Relaxed point defects in BiAlO3 (Pcca)

Each is one defect in a periodic cell, named by the atoms that it adds and removes. Nearby atoms may have rearranged, and its site needn't be the most stable one. Unless it was free, the lattice is the bulk crystal's, which may come from another functional.

O in place of one Al atom (Al15Bi16O49, charge +3), loosely relaxed in r2SCAN+rVV10:
80
Lattice="10.625 0 0 5.3125 0 -9.8099 5.3125 10.0981 0" pbc="T T T"
O 10.344 1.077 -9.662
O 15.464 1.235 -9.326
O 8.633 3.577 -9.262
O 15.326 6.313 -9.265
O 13.882 3.586 -9.186
O 10.125 6.214 -9.198
O 13.899 8.776 -9.115
O 19.214 8.633 -9.02
Al 14.094 0.257 -8.778
Bi 11.909 2.546 -8.796
Bi 6.751 2.462 -8.655
Bi 11.996 7.541 -8.671
Bi 17.217 7.454 -8.649
Al 9.487 0.07 -8.465
Al 9.166 4.99 -8.367
Al 14.472 5.05 -8.38
O 8.623 1.329 -7.453
O 13.022 5.583 -7.461
O 13.19 0.875 -7.363
O 7.85 5.629 -7.374
O 16.036 9.516 -7.394
O 15.761 4.513 -7.237
O 10.405 9.633 -7.213
O 10.335 4.222 -7.121
O 6.07 0.248 -6.614
Al 11.956 0.078 -6.331
Al 6.569 5.041 -6.292
Al 11.819 5.019 -6.275
Bi 14.549 2.678 -6.038
Bi 9.297 7.643 -5.978
Bi 14.644 7.608 -6.014
Bi 9.336 2.539 -5.906
O 5.636 0.993 -5.608
O 7.393 3.559 -5.599
O 12.801 8.656 -5.589
O 11.141 1.441 -5.48
O 12.704 3.711 -5.462
O 11.089 6.358 -5.415
O 18.05 8.861 -5.436
O 16.553 6.374 -5.343
O 3.224 1.408 -4.373
O 13.857 6.347 -4.439
O 8.53 6.46 -4.373
O 10.077 8.811 -4.365
O 8.559 1.406 -4.308
O 4.827 3.736 -4.318
O 10.077 3.769 -4.335
O 15.379 8.804 -4.34
Bi 12.046 7.684 -3.894
Bi 6.642 7.655 -3.774
Bi 12.018 2.541 -3.726
Bi 6.743 2.683 -3.646
Al 4.001 0.051 -3.498
Al 9.291 5.139 -3.495
Al 14.606 5.085 -3.481
Al 9.292 0.02 -3.426
O 7.818 4.482 -2.658
O 13.209 4.443 -2.553
O 5.361 0.704 -2.505
O 10.635 0.664 -2.393
O 5.214 5.741 -2.364
O 7.993 9.606 -2.44
O 13.236 9.582 -2.44
O 10.515 5.631 -2.329
Al 11.934 5.028 -1.429
Al 6.585 5.075 -1.45
Al 6.641 10.065 -1.368
Al 6.564 0.002 -1.348
Bi 3.957 2.405 -1.193
Bi 9.436 2.521 -1.081
Bi 9.303 7.566 -1.067
Bi 14.597 7.487 -0.99
O 6.002 3.49 -0.877
O 11.306 3.572 -0.605
O 5.931 8.631 -0.62
O 11.258 8.604 -0.622
O 7.434 6.263 -0.458
O 2.184 1.172 -0.362
O 12.76 6.204 -0.408
O 7.626 1.025 -0.247

O in place of one Al atom (Al15Bi16O49, charge -1), loosely relaxed in r2SCAN+rVV10:
80
Lattice="10.625 0 0 5.3125 0 -9.8099 5.3125 10.0981 0" pbc="T T T"
O 10.353 1.058 -9.749
O 15.484 1.304 -9.299
O 15.359 6.316 -9.339
O 10.09 6.351 -9.344
O 8.746 3.588 -9.207
O 13.895 8.727 -9.2
O 13.827 3.666 -9.108
O 19.162 8.689 -9.055
Bi 11.877 2.579 -8.718
Bi 11.947 7.615 -8.717
Al 9.465 0.035 -8.559
Al 14.234 0.261 -8.591
Bi 6.791 2.388 -8.583
Bi 17.202 7.488 -8.633
Al 9.309 5.069 -8.402
Al 14.566 5.093 -8.344
O 8.412 1.079 -7.638
O 16.076 9.595 -7.478
O 10.692 4.619 -7.393
O 7.971 5.637 -7.367
O 13.173 0.918 -7.305
O 15.891 4.571 -7.313
O 13.263 5.798 -7.335
O 10.23 9.728 -7.23
O 5.919 0.549 -6.735
Al 11.985 0.038 -6.313
Al 6.656 5.028 -6.318
Al 11.982 5.107 -6.281
Bi 9.357 2.431 -6.047
Bi 14.592 2.574 -5.99
Bi 9.407 7.552 -5.976
Bi 14.592 7.589 -5.998
O 7.295 3.507 -5.639
O 12.729 8.522 -5.602
O 18.042 8.711 -5.569
O 12.641 3.633 -5.547
O 5.553 1.018 -5.358
O 11.127 1.192 -5.297
O 16.527 6.261 -5.312
O 11.134 6.238 -5.225
O 8.51 1.249 -4.456
O 13.844 6.237 -4.49
O 8.517 6.294 -4.467
O 3.164 1.296 -4.42
O 4.744 3.623 -4.193
O 10.019 3.609 -4.157
O 10.021 8.624 -4.199
O 15.306 8.68 -4.18
Bi 6.754 2.495 -3.804
Bi 11.937 2.511 -3.769
Bi 6.684 7.546 -3.834
Bi 12.073 7.634 -3.833
Al 4.039 0.028 -3.533
Al 9.35 5.08 -3.484
Al 14.65 5.07 -3.465
Al 9.288 0.033 -3.423
O 5.378 0.7 -2.53
O 7.917 4.533 -2.539
O 8.014 9.606 -2.459
O 10.63 0.715 -2.422
O 13.287 4.539 -2.441
O 10.576 5.724 -2.358
O 5.285 5.776 -2.413
O 13.257 9.712 -2.332
Al 6.621 5.085 -1.454
Al 1.345 0.025 -1.442
Al 11.936 5.068 -1.407
Al 6.536 0.098 -1.247
Bi 3.965 2.507 -1.22
Bi 9.299 7.549 -1.137
Bi 14.537 7.602 -1.05
Bi 9.4 2.574 -1.03
O 6.003 3.556 -0.792
O 11.263 3.641 -0.613
O 11.236 8.638 -0.609
O 5.905 8.734 -0.641
O 2.158 1.28 -0.495
O 7.414 6.319 -0.452
O 12.753 6.281 -0.409
O 7.646 1.081 -0.139

O in place of one Al atom (Al15Bi16O49, charge -3), loosely relaxed in r2SCAN+rVV10:
80
Lattice="10.625 0 0 5.3125 0 -9.8099 5.3125 10.0981 0" pbc="T T T"
O 18.762 8.972 -9.737
O 10.209 1.354 -9.33
O 15.387 1.44 -9.295
O 15.319 6.456 -9.251
O 8.622 3.727 -9.206
O 13.848 3.828 -9.244
O 9.925 6.573 -9.233
O 13.793 8.868 -9.226
Al 14.086 0.303 -8.849
Bi 17.183 7.537 -8.714
Bi 11.829 7.79 -8.664
Bi 6.701 2.457 -8.605
Bi 11.917 2.711 -8.628
Al 9.339 0.104 -8.421
Al 9.266 5.158 -8.371
Al 14.586 5.137 -8.323
O 9.838 9.235 -7.945
O 8.175 1.025 -7.476
O 13.087 0.809 -7.433
O 15.923 4.562 -7.356
O 10.695 4.684 -7.449
O 15.942 9.517 -7.413
O 7.947 5.651 -7.307
O 13.276 5.794 -7.303
O 10.282 9.883 -6.682
Al 6.651 4.975 -6.301
Al 11.997 5.065 -6.29
Al 17.254 10.083 -6.347
Bi 14.861 2.033 -5.983
Bi 9.232 2.439 -6.021
Bi 14.602 7.484 -6.038
Bi 9.486 7.709 -5.899
O 12.659 3.524 -5.73
O 12.711 8.355 -5.676
O 18.023 8.627 -5.66
O 7.226 3.434 -5.606
O 11.079 1.143 -5.332
O 16.518 6.146 -5.231
O 11.133 6.097 -5.131
O 5.603 0.982 -4.692
O 3.093 1.043 -4.498
O 13.903 6.147 -4.485
O 8.534 6.302 -4.457
O 8.514 1.236 -4.44
O 15.346 8.633 -4.258
O 4.725 3.463 -4.136
O 10.024 3.589 -4.122
O 10.093 8.553 -3.98
Bi 12.019 2.505 -3.941
Bi 6.727 7.491 -3.859
Bi 12.139 7.511 -3.82
Bi 6.701 2.408 -3.642
Al 9.426 0.034 -3.525
Al 4.34 0.122 -3.478
Al 14.774 4.99 -3.494
Al 9.493 5.154 -3.506
O 10.776 0.698 -2.545
O 5.452 5.726 -2.486
O 13.442 4.554 -2.373
O 10.76 5.788 -2.431
O 13.408 9.63 -2.442
O 8.188 4.714 -2.309
O 8.246 9.697 -2.327
O 5.525 0.73 -2.2
Al 1.439 0.067 -1.481
Al 6.741 5.136 -1.391
Al 12.038 5.08 -1.442
Bi 14.581 7.587 -1.203
Al 12.152 10.019 -1.213
Bi 4.01 2.532 -1.106
Bi 9.386 2.746 -1.117
Bi 9.189 7.666 -1.134
O 5.975 3.704 -0.681
O 5.888 8.816 -0.691
O 11.263 3.739 -0.606
O 11.065 8.712 -0.588
O 2.115 1.358 -0.478
O 12.741 6.374 -0.49
O 7.302 6.45 -0.368
O 7.595 1.277 -0.251

O in place of one Al atom (Al15Bi16O49, charge +2, atomic moments summing to 0.9 μB), loosely relaxed in r2SCAN+rVV10:
80
Lattice="10.625 0 0 5.3125 0 -9.8099 5.3125 10.0981 0" pbc="T T T"
O 10.365 1.054 -9.695
O 15.483 1.277 -9.324
O 8.657 3.578 -9.271
O 15.318 6.318 -9.274
O 13.881 3.603 -9.194
O 10.12 6.224 -9.191
O 19.178 8.64 -9.052
O 13.886 8.783 -9.125
Bi 11.927 2.529 -8.784
Al 14.181 0.236 -8.706
Bi 6.747 2.489 -8.656
Bi 11.98 7.548 -8.667
Bi 17.206 7.456 -8.646
Al 9.491 0.071 -8.484
Al 9.183 4.983 -8.359
Al 14.477 5.059 -8.368
O 8.651 1.344 -7.465
O 13.017 5.574 -7.459
O 13.184 0.879 -7.361
O 7.846 5.603 -7.395
O 16.044 9.532 -7.417
O 10.305 9.661 -7.293
O 15.77 4.524 -7.245
O 10.334 4.218 -7.105
O 6.007 0.354 -6.775
Al 11.955 0.071 -6.335
Al 6.576 5.038 -6.297
Al 11.819 5.019 -6.266
Bi 14.543 2.664 -6.031
Bi 9.307 7.634 -5.982
Bi 14.602 7.616 -6.003
Bi 9.344 2.539 -5.899
O 5.643 0.996 -5.639
O 7.403 3.548 -5.606
O 11.135 1.43 -5.478
O 12.696 3.711 -5.451
O 12.813 8.675 -5.533
O 11.107 6.359 -5.407
O 18.036 8.855 -5.447
O 16.553 6.336 -5.321
O 3.217 1.397 -4.364
O 13.857 6.333 -4.428
O 8.523 6.42 -4.393
O 8.567 1.39 -4.314
O 4.823 3.715 -4.304
O 10.067 3.751 -4.321
O 10.055 8.768 -4.324
O 15.382 8.797 -4.324
Bi 12.046 7.689 -3.875
Bi 6.648 7.633 -3.796
Bi 12.026 2.541 -3.722
Bi 6.728 2.648 -3.66
Al 4.011 0.045 -3.5
Al 9.28 5.128 -3.494
Al 14.615 5.077 -3.482
Al 9.295 0.01 -3.414
O 7.817 4.467 -2.649
O 5.387 0.704 -2.523
O 13.219 4.439 -2.541
O 10.644 0.662 -2.387
O 5.216 5.727 -2.359
O 8.017 9.628 -2.412
O 13.253 9.594 -2.4
O 10.509 5.622 -2.335
Al 11.933 5.036 -1.439
Al 6.587 5.069 -1.449
Al 6.652 10.076 -1.357
Al 6.564 0.017 -1.314
Bi 3.969 2.414 -1.2
Bi 9.432 2.508 -1.083
Bi 9.295 7.578 -1.075
Bi 14.586 7.496 -0.992
O 6.011 3.484 -0.87
O 11.302 3.586 -0.616
O 11.241 8.608 -0.617
O 5.918 8.658 -0.597
O 7.42 6.276 -0.465
O 2.193 1.189 -0.352
O 12.749 6.22 -0.422
O 7.657 1.029 -0.216

O in place of one Al atom (Al15Bi16O49, charge -2, atomic moments summing to 0.9 μB), loosely relaxed in r2SCAN+rVV10:
80
Lattice="10.625 0 0 5.3125 0 -9.8099 5.3125 10.0981 0" pbc="T T T"
O 10.267 1.232 -9.524
O 15.419 1.375 -9.432
O 10.043 6.432 -9.252
O 15.343 6.384 -9.339
O 19.017 8.741 -9.268
O 8.644 3.652 -9.179
O 13.846 3.732 -9.179
O 13.914 8.8 -9.151
Al 14.144 0.298 -8.823
Bi 11.892 2.622 -8.662
Bi 11.945 7.711 -8.68
Bi 6.685 2.373 -8.612
Bi 17.175 7.552 -8.613
Al 9.476 0.081 -8.428
Al 9.302 5.081 -8.37
Al 14.583 5.121 -8.364
O 10.215 9.552 -7.729
O 8.344 1.066 -7.512
O 13.259 0.867 -7.385
O 10.727 4.605 -7.431
O 15.939 4.611 -7.375
O 16.142 9.629 -7.419
O 13.295 5.81 -7.324
O 8.024 5.626 -7.248
O 5.758 0.323 -7.149
Al 6.65 4.989 -6.29
Al 12.021 5.068 -6.305
Al 12.127 0.09 -6.222
Bi 9.225 2.434 -5.99
Bi 14.715 2.382 -5.976
Bi 9.386 7.469 -5.964
Bi 14.619 7.536 -6.013
O 12.722 8.432 -5.694
O 7.145 3.427 -5.6
O 12.682 3.576 -5.637
O 18.016 8.588 -5.639
O 11.052 1.22 -5.346
O 11.133 6.141 -5.204
O 16.519 6.172 -5.229
O 5.428 1.071 -4.814
O 13.571 0.989 -4.749
O 8.53 6.244 -4.453
O 13.872 6.205 -4.486
O 8.459 1.21 -4.412
O 10.039 8.578 -4.206
O 15.327 8.649 -4.191
O 4.608 3.514 -4.094
O 10.06 3.591 -4.016
Bi 11.984 2.479 -3.855
Bi 12.086 7.596 -3.875
Bi 6.692 7.525 -3.817
Al 4.197 0.112 -3.667
Bi 6.624 2.382 -3.708
Al 9.34 0.018 -3.44
Al 9.448 5.126 -3.428
Al 14.686 5.052 -3.443
O 10.695 0.732 -2.504
O 8.118 9.726 -2.498
O 13.347 4.62 -2.362
O 5.383 5.743 -2.437
O 10.69 5.863 -2.382
O 5.386 0.673 -2.343
O 8.114 4.685 -2.331
O 13.338 9.629 -2.331
Al 1.394 0.05 -1.501
Al 6.692 5.119 -1.393
Al 11.969 5.121 -1.388
Al 6.645 0.014 -1.274
Bi 3.958 2.52 -1.127
Bi 9.357 2.698 -1.143
Bi 14.535 7.55 -1.077
Bi 9.27 7.636 -1.12
O 5.988 3.643 -0.701
O 5.929 8.776 -0.671
O 11.228 3.7 -0.646
O 11.187 8.679 -0.561
O 2.137 1.299 -0.482
O 12.745 6.325 -0.365
O 7.385 6.405 -0.395
O 7.585 1.127 -0.21

O in place of one Bi atom (Al16Bi15O49, charge -1), loosely relaxed in r2SCAN+rVV10:
80
Lattice="10.625 0 0 5.3125 0 -9.8099 5.3125 10.0981 0" pbc="T T T"
O 8.453 3.871 -9.439
O 13.839 8.861 -9.383
O 13.884 3.787 -9.343
O 19.159 8.848 -9.333
O 10.002 1.389 -9.228
O 10.041 6.489 -9.198
O 15.343 6.476 -9.147
O 15.37 1.345 -9.007
O 7.114 3.523 -8.956
Bi 11.993 2.566 -8.813
Bi 12.014 7.614 -8.706
Bi 17.307 7.641 -8.707
Al 9.33 5.102 -8.38
Al 14.598 5.063 -8.357
Al 14.633 10.087 -8.379
Al 19.96 10.048 -8.304
O 10.597 4.373 -7.396
O 7.974 5.588 -7.355
O 13.185 5.629 -7.423
O 15.989 9.402 -7.415
O 8.06 0.464 -7.252
O 13.297 0.492 -7.299
O 10.638 9.336 -7.307
O 15.77 4.458 -7.202
Al 6.6 4.995 -6.377
Al 11.904 5.009 -6.361
Al 11.951 10.08 -6.332
Al 17.248 10.064 -6.315
Bi 9.173 2.495 -6.079
Bi 14.665 2.518 -6.063
Bi 9.256 7.539 -5.97
Bi 14.606 7.533 -6.025
O 5.872 1.312 -5.458
O 11.124 1.329 -5.544
O 12.712 3.715 -5.481
O 11.176 6.378 -5.508
O 16.556 6.416 -5.52
O 7.363 3.727 -5.406
O 12.715 8.752 -5.393
O 18.03 8.789 -5.358
O 10.01 3.74 -4.472
O 4.737 3.698 -4.364
O 10.085 8.773 -4.397
O 15.35 8.769 -4.44
O 3.189 1.34 -4.313
O 8.507 1.353 -4.347
O 13.862 6.376 -4.338
O 8.58 6.41 -4.207
Bi 11.885 2.519 -3.882
Bi 6.625 2.539 -3.764
Bi 6.607 7.54 -3.78
Bi 11.936 7.559 -3.827
Al 14.603 5.013 -3.479
Al 9.232 10.044 -3.521
Al 14.53 10.055 -3.541
Al 9.244 4.944 -3.436
O 10.531 0.442 -2.467
O 7.868 4.338 -2.491
O 13.268 4.391 -2.483
O 7.948 9.303 -2.509
O 13.186 9.415 -2.532
O 5.197 0.523 -2.396
O 5.282 5.617 -2.435
O 10.551 5.362 -2.291
Al 6.653 10.061 -1.518
Al 6.638 0.018 -1.449
Al 6.633 5.038 -1.417
Al 12.055 5.101 -1.433
Bi 3.904 2.356 -1.221
O 2 1.493 -1.056
Bi 9.342 7.575 -1.108
Bi 14.672 7.659 -1.12
Bi 9.618 2.421 -0.86
O 7.44 1.444 -0.744
O 12.723 6.528 -0.677
O 7.404 6.449 -0.65
O 5.896 8.832 -0.49
O 11.189 8.858 -0.469
O 5.783 3.868 -0.404
O 11.478 3.975 -0.14

O in place of one Bi atom (Al16Bi15O49, charge -3), loosely relaxed in r2SCAN+rVV10:
80
Lattice="10.625 0 0 5.3125 0 -9.8099 5.3125 10.0981 0" pbc="T T T"
O 8.297 4.187 -9.662
O 13.744 3.852 -9.48
O 13.787 9.029 -9.5
O 19.176 8.921 -9.374
O 10.05 6.532 -9.152
O 15.232 6.748 -9.128
O 9.854 1.541 -9.024
Bi 12.042 2.547 -8.921
O 15.299 1.522 -8.831
Bi 12.04 7.611 -8.751
Al 14.75 5.075 -8.67
Bi 17.281 7.711 -8.728
Al 9.221 5.099 -8.474
Al 9.301 0.004 -8.366
Al 19.985 10.096 -8.311
O 13.085 5.675 -7.636
O 10.487 4.34 -7.481
O 15.996 9.405 -7.466
O 7.924 5.694 -7.387
O 13.304 0.497 -7.309
O 10.643 9.363 -7.311
O 8.069 0.385 -7.178
O 15.543 4.802 -7.135
O 6.911 3.161 -6.703
Al 11.891 4.94 -6.541
Al 6.552 4.979 -6.502
Al 17.273 10.018 -6.353
Al 11.976 9.959 -6.254
Bi 9.216 2.355 -6.14
Bi 14.775 2.479 -6.1
Bi 14.629 7.269 -6.076
Bi 9.285 7.464 -5.984
O 12.709 3.595 -5.715
O 11.101 1.223 -5.543
O 11.168 6.187 -5.495
O 12.695 8.521 -5.48
O 18.013 8.679 -5.465
O 16.593 6.295 -5.411
O 5.842 1.101 -5.269
O 7.355 3.736 -5.344
O 3.195 1.237 -4.489
O 10.019 3.601 -4.451
O 8.469 1.195 -4.408
O 13.857 6.146 -4.408
O 15.322 8.57 -4.429
O 4.747 3.535 -4.271
O 8.608 6.308 -4.274
O 10.076 8.634 -4.329
Bi 11.936 2.489 -3.971
Bi 11.961 7.31 -3.82
Bi 6.628 7.489 -3.798
Bi 6.635 2.324 -3.617
Al 14.625 9.97 -3.593
Al 9.388 10.092 -3.595
Al 9.394 4.922 -3.452
Al 14.677 4.916 -3.431
O 10.717 0.44 -2.71
O 5.438 0.545 -2.568
O 8.021 4.345 -2.496
O 10.805 5.414 -2.478
O 5.407 5.615 -2.525
O 13.358 9.357 -2.471
O 13.326 4.363 -2.405
O 8.12 9.53 -2.434
Al 1.377 0.056 -1.549
Al 6.751 5.009 -1.463
Al 12.065 10.083 -1.486
Bi 9.34 7.744 -1.183
Al 12.141 5 -1.141
Bi 14.681 7.677 -1.114
O 1.696 1.679 -0.951
Bi 3.699 2.569 -0.999
O 7.441 1.419 -0.781
Bi 9.882 2.594 -0.775
O 7.403 6.516 -0.74
O 12.661 6.649 -0.716
O 5.822 3.798 -0.577
O 5.877 8.922 -0.556
O 11.16 8.967 -0.481
O 10.897 4.346 -0.017

O in place of one Bi atom (Al16Bi15O49, charge -5), loosely relaxed in r2SCAN+rVV10:
80
Lattice="10.625 0 0 5.3125 0 -9.8099 5.3125 10.0981 0" pbc="T T T"
O 8.354 4.084 -9.559
O 13.778 9.012 -9.512
O 19.191 8.847 -9.415
O 13.838 3.697 -9.218
O 10.041 6.504 -9.182
O 15.245 6.735 -9.203
O 9.84 1.478 -9.063
O 15.381 1.385 -8.844
Bi 12.003 2.486 -8.811
Bi 12.049 7.621 -8.778
Bi 17.25 7.661 -8.768
Al 14.804 5.076 -8.653
Al 9.25 5.071 -8.451
Al 9.228 0.003 -8.334
Al 19.938 10.026 -8.325
O 13.127 5.737 -7.653
O 10.562 4.337 -7.513
O 15.92 9.331 -7.484
O 13.192 0.391 -7.436
O 7.997 5.552 -7.266
O 10.563 9.3 -7.273
O 7.963 0.392 -7.202
O 15.641 4.953 -7.114
Al 11.924 4.972 -6.564
O 6.585 3.016 -6.543
Al 17.189 10.016 -6.395
Al 6.66 4.811 -6.263
Bi 15.052 2.514 -6.241
Al 11.92 9.921 -6.24
Bi 8.936 2.602 -6.101
Bi 14.719 7.172 -6.112
Bi 9.209 7.474 -5.947
O 12.769 3.657 -5.779
O 11.05 1.263 -5.658
O 11.143 6.232 -5.57
O 12.709 8.506 -5.516
O 17.95 8.724 -5.448
O 16.64 6.292 -5.321
O 5.753 0.958 -5.149
O 7.77 4.188 -4.831
O 3.233 1.248 -4.605
O 10.136 3.637 -4.495
O 15.291 8.601 -4.479
O 8.46 1.276 -4.398
O 13.874 6.144 -4.417
O 10.129 8.658 -4.357
O 4.77 3.596 -4.329
Bi 11.997 2.466 -4.144
O 8.607 6.519 -4.077
Bi 11.952 7.323 -3.883
Bi 6.583 7.596 -3.754
Al 4.213 0.104 -3.708
Bi 6.687 2.521 -3.678
Al 9.178 4.859 -3.585
Al 14.611 10.006 -3.642
Al 14.652 4.908 -3.428
O 10.722 0.412 -2.753
O 10.671 5.466 -2.572
O 5.448 0.609 -2.52
O 5.391 5.549 -2.481
O 13.364 9.389 -2.494
O 8.178 9.577 -2.503
O 13.278 4.405 -2.406
O 8.088 4.279 -2.274
Al 1.403 0.054 -1.614
Al 6.761 0.021 -1.5
Al 6.731 4.994 -1.411
Al 11.954 5.056 -1.328
Bi 9.33 7.771 -1.269
Bi 14.672 7.636 -1.155
Bi 3.682 2.556 -0.991
O 1.709 1.639 -0.935
O 7.479 1.381 -0.684
Bi 9.835 2.537 -0.747
O 7.416 6.492 -0.722
O 12.632 6.594 -0.748
O 5.907 8.867 -0.655
O 5.875 3.765 -0.507
O 11.195 8.927 -0.534
O 10.87 4.346 -0.093

O in place of one Bi atom (Al16Bi15O49, charge -2, atomic moments summing to 0.9 μB), loosely relaxed in r2SCAN+rVV10:
80
Lattice="10.625 0 0 5.3125 0 -9.8099 5.3125 10.0981 0" pbc="T T T"
O 13.796 3.785 -9.386
O 13.776 8.935 -9.404
O 8.466 3.863 -9.285
O 19.16 8.899 -9.334
O 9.905 1.418 -9.249
O 10.029 6.51 -9.2
O 15.293 6.643 -9.092
O 15.36 1.461 -8.906
Bi 11.992 2.559 -8.879
Bi 12.013 7.61 -8.725
Bi 17.259 7.706 -8.7
Al 14.857 4.977 -8.575
Al 9.286 0.023 -8.38
O 7.758 3.169 -8.352
Al 14.669 0.002 -8.314
Al 9.349 5.17 -8.312
O 13.315 5.594 -7.451
O 15.99 9.459 -7.464
O 10.63 4.409 -7.41
O 13.33 0.509 -7.273
O 7.998 5.688 -7.301
O 10.668 9.367 -7.341
O 8.063 0.498 -7.215
O 15.847 4.451 -7.212
Al 6.652 4.977 -6.362
Al 11.991 4.998 -6.417
Al 11.966 10.057 -6.311
Al 17.256 10.069 -6.344
Bi 9.154 2.46 -6.112
Bi 14.678 2.518 -6.053
Bi 14.575 7.366 -6.073
Bi 9.252 7.56 -5.996
O 11.101 1.271 -5.516
O 12.694 3.652 -5.516
O 11.184 6.327 -5.537
O 12.7 8.66 -5.473
O 5.854 1.245 -5.384
O 7.354 3.664 -5.421
O 16.515 6.313 -5.445
O 17.968 8.728 -5.434
O 3.155 1.281 -4.373
O 8.495 1.27 -4.4
O 9.978 3.667 -4.442
O 13.803 6.22 -4.393
O 15.277 8.617 -4.413
O 8.525 6.367 -4.337
O 10.059 8.72 -4.349
O 4.69 3.607 -4.24
Bi 11.853 2.469 -3.896
Bi 6.564 7.524 -3.8
Bi 11.935 7.471 -3.848
Bi 6.669 2.493 -3.735
Al 14.562 10.006 -3.574
Al 9.264 4.982 -3.508
Al 9.285 10.073 -3.535
Al 14.573 4.97 -3.398
O 10.65 0.392 -2.626
O 5.264 0.597 -2.466
O 7.925 4.411 -2.499
O 10.643 5.578 -2.544
O 5.298 5.662 -2.471
O 13.244 9.424 -2.5
O 8.044 9.395 -2.429
O 13.257 4.417 -2.299
Al 6.656 0.037 -1.473
Al 6.658 10.082 -1.523
Al 6.649 5.05 -1.449
Al 11.895 5.126 -1.354
Bi 3.81 2.385 -1.206
Bi 9.301 7.66 -1.124
Bi 14.618 7.686 -1.119
O 1.843 1.57 -0.996
Bi 9.79 2.545 -0.808
O 7.398 1.431 -0.733
O 7.375 6.48 -0.673
O 12.67 6.542 -0.629
O 5.775 3.834 -0.519
O 5.867 8.863 -0.503
O 11.165 8.896 -0.508
O 10.934 4.278 -0.144

O in place of one Bi atom (Al16Bi15O49, charge -4, atomic moments summing to 0.9 μB), loosely relaxed in r2SCAN+rVV10:
80
Lattice="10.625 0 0 5.3125 0 -9.8099 5.3125 10.0981 0" pbc="T T T"
O 8.305 4.153 -9.655
O 13.794 9.018 -9.481
O 19.194 8.886 -9.373
O 13.802 3.763 -9.322
O 10.049 6.515 -9.177
O 15.257 6.743 -9.168
O 9.818 1.517 -9.053
Bi 11.998 2.521 -8.86
O 15.369 1.438 -8.839
Bi 12.042 7.605 -8.762
Al 14.807 5.075 -8.68
Bi 17.27 7.68 -8.722
Al 9.217 5.088 -8.483
Al 9.259 0.017 -8.328
Al 19.957 10.07 -8.3
O 13.075 5.734 -7.642
O 10.504 4.35 -7.503
O 15.962 9.383 -7.468
O 13.247 0.491 -7.364
O 7.944 5.61 -7.34
O 10.582 9.347 -7.253
O 8.008 0.402 -7.174
O 15.545 4.938 -7.1
O 6.663 3.058 -6.931
Al 11.893 4.952 -6.556
Al 6.589 4.843 -6.421
Al 17.23 10.037 -6.366
Al 11.94 9.955 -6.23
Bi 8.993 2.499 -6.137
Bi 14.869 2.486 -6.146
Bi 14.698 7.178 -6.117
Bi 9.259 7.446 -5.965
O 12.723 3.612 -5.763
O 11.049 1.248 -5.592
O 11.164 6.201 -5.514
O 12.704 8.526 -5.494
O 17.988 8.7 -5.474
O 16.637 6.279 -5.373
O 5.801 1.067 -5.191
O 7.466 3.864 -5.107
O 3.213 1.245 -4.551
O 10.027 3.639 -4.468
O 8.452 1.239 -4.395
O 13.865 6.13 -4.434
O 15.311 8.559 -4.438
O 4.761 3.559 -4.303
O 10.097 8.639 -4.343
O 8.626 6.362 -4.189
Bi 11.919 2.48 -4.068
Bi 11.985 7.33 -3.858
Bi 6.617 7.532 -3.787
Al 4.154 0.052 -3.653
Bi 6.676 2.441 -3.598
Al 14.625 9.987 -3.633
Al 9.382 4.925 -3.432
Al 14.679 4.916 -3.438
O 10.726 0.452 -2.754
O 5.441 0.545 -2.527
O 10.803 5.428 -2.464
O 5.424 5.598 -2.53
O 13.38 9.38 -2.475
O 8.163 9.571 -2.464
O 8.077 4.333 -2.385
O 13.337 4.383 -2.406
Al 1.388 0.062 -1.602
Al 6.767 0.001 -1.487
Al 6.746 5.016 -1.446
Al 12.125 4.996 -1.166
Bi 9.347 7.789 -1.204
Bi 14.672 7.669 -1.138
Bi 3.69 2.551 -1.016
O 1.689 1.664 -0.949
O 7.457 1.396 -0.713
Bi 9.863 2.551 -0.747
O 7.421 6.497 -0.713
O 12.669 6.615 -0.686
O 5.855 3.787 -0.564
O 5.901 8.894 -0.636
O 11.2 8.935 -0.503
O 10.895 4.332 -0.019
